Relaxed structures: P4/mbm Nb3B2(100) on R-3 Pd20Te7(10-11)

6 cells of Nb3B2(100) on 2 of Pd20Te7(10-11), with [001] along [10-1-2]; the film is strained by +3.1% and −4.1% in the plane and +0.1% along its normal. The learned potential PET-MAD placed the film on the substrate, for up to three pairs of terminations. DFT then relaxed up to 6 Å on each side of the interface, with the rest of the substrate held and the rest of the film rigid, and the same atoms of each slab alone.

The strained slab of P4/mbm Nb3B2(100) alone (48 B and 72 Nb atoms), relaxed in r2SCAN+rVV10:
120
Lattice="6.6132 7.7253 0 -9.0244 7.7253 0 0 0 25.6" pbc="T T F"
Nb 0.842 1.155 7.22
Nb 3.047 3.73 7.22
Nb -3.67 5.018 7.22
Nb 5.251 6.305 7.22
Nb -1.465 7.593 7.22
Nb 0.739 10.168 7.22
B 0.862 3.369 7.676
B 3.067 5.944 7.676
B -3.65 7.232 7.676
B 5.271 8.52 7.676
B -1.446 9.807 7.676
B 0.759 12.382 7.676
Nb -0.948 4.919 7.994
Nb 1.257 7.494 7.994
Nb -5.46 8.781 7.994
Nb 3.461 10.069 7.994
Nb -3.255 11.357 7.994
Nb -1.051 13.932 7.994
B 1.821 2.548 8.879
B 4.026 5.123 8.879
B -2.691 6.411 8.879
B 6.23 7.698 8.879
B -0.486 8.986 8.879
B 1.718 11.561 8.879
Nb -0.675 2.454 9.281
Nb 1.529 5.03 9.281
Nb -5.188 6.317 9.281
Nb 3.733 7.605 9.281
Nb -2.983 8.892 9.281
Nb -0.779 11.467 9.281
Nb -2.897 4.356 10.141
Nb -0.692 6.931 10.141
Nb -7.409 8.219 10.141
Nb 1.512 9.506 10.141
Nb -5.205 10.794 10.141
Nb -3 13.369 10.141
B -0.535 4.566 10.564
B 1.669 7.141 10.564
B -5.047 8.428 10.564
B 3.874 9.716 10.564
B -2.843 11.003 10.564
B -0.638 13.578 10.564
Nb 1.25 3.037 11.253
Nb 3.454 5.612 11.253
Nb -3.262 6.9 11.253
Nb 5.659 8.187 11.253
Nb -1.058 9.475 11.253
Nb 1.146 12.05 11.253
B -1.482 5.376 11.881
B 0.722 7.951 11.881
B -5.994 9.238 11.881
B 2.927 10.526 11.881
B -3.79 11.814 11.881
B -1.586 14.389 11.881
Nb -1.294 2.985 12.352
Nb 0.91 5.56 12.352
Nb -5.806 6.848 12.352
Nb 3.115 8.135 12.352
Nb -3.602 9.423 12.352
Nb -1.398 11.998 12.352
Nb -3.55 4.914 13.251
Nb -1.346 7.489 13.251
Nb -8.063 8.777 13.251
Nb 0.858 10.064 13.251
Nb -5.858 11.352 13.251
Nb -3.654 13.927 13.251
B 0.775 3.442 13.692
B 2.979 6.017 13.692
B -3.738 7.305 13.692
B 5.183 8.592 13.692
B -1.533 9.88 13.692
B 0.671 12.455 13.692
Nb -0.995 4.959 14.335
Nb 1.209 7.534 14.335
Nb -5.508 8.821 14.335
Nb 3.413 10.109 14.335
Nb -3.303 11.396 14.335
Nb -1.099 13.972 14.335
B 1.736 2.621 14.997
B 3.941 5.196 14.997
B -2.776 6.483 14.997
B 6.145 7.771 14.997
B -0.572 9.059 14.997
B 1.633 11.634 14.997
Nb -0.65 2.432 15.449
Nb 1.554 5.007 15.449
Nb -5.162 6.295 15.449
Nb 3.759 7.582 15.449
Nb -2.958 8.87 15.449
Nb -0.754 11.445 15.449
Nb -2.904 4.363 16.29
Nb -0.699 6.938 16.29
Nb -7.416 8.226 16.29
Nb 1.505 9.513 16.29
Nb -5.212 10.801 16.29
Nb -3.007 13.376 16.29
B -0.463 4.504 16.711
B 1.742 7.079 16.711
B -4.975 8.366 16.711
B 3.946 9.654 16.711
B -2.77 10.941 16.711
B -0.566 13.516 16.711
Nb 1.273 3.017 17.598
Nb 3.477 5.592 17.598
Nb -3.24 6.88 17.598
Nb 5.681 8.167 17.598
Nb -1.035 9.455 17.598
Nb 1.169 12.03 17.598
B -1.421 5.326 17.9
B 0.784 7.901 17.9
B -5.933 9.188 17.9
B 2.988 10.476 17.9
B -3.729 11.764 17.9
B -1.524 14.339 17.9
Nb -1.421 3.095 18.381
Nb 0.783 5.67 18.381
Nb -5.933 6.957 18.381
Nb 2.988 8.245 18.381
Nb -3.729 9.532 18.381
Nb -1.524 12.107 18.381
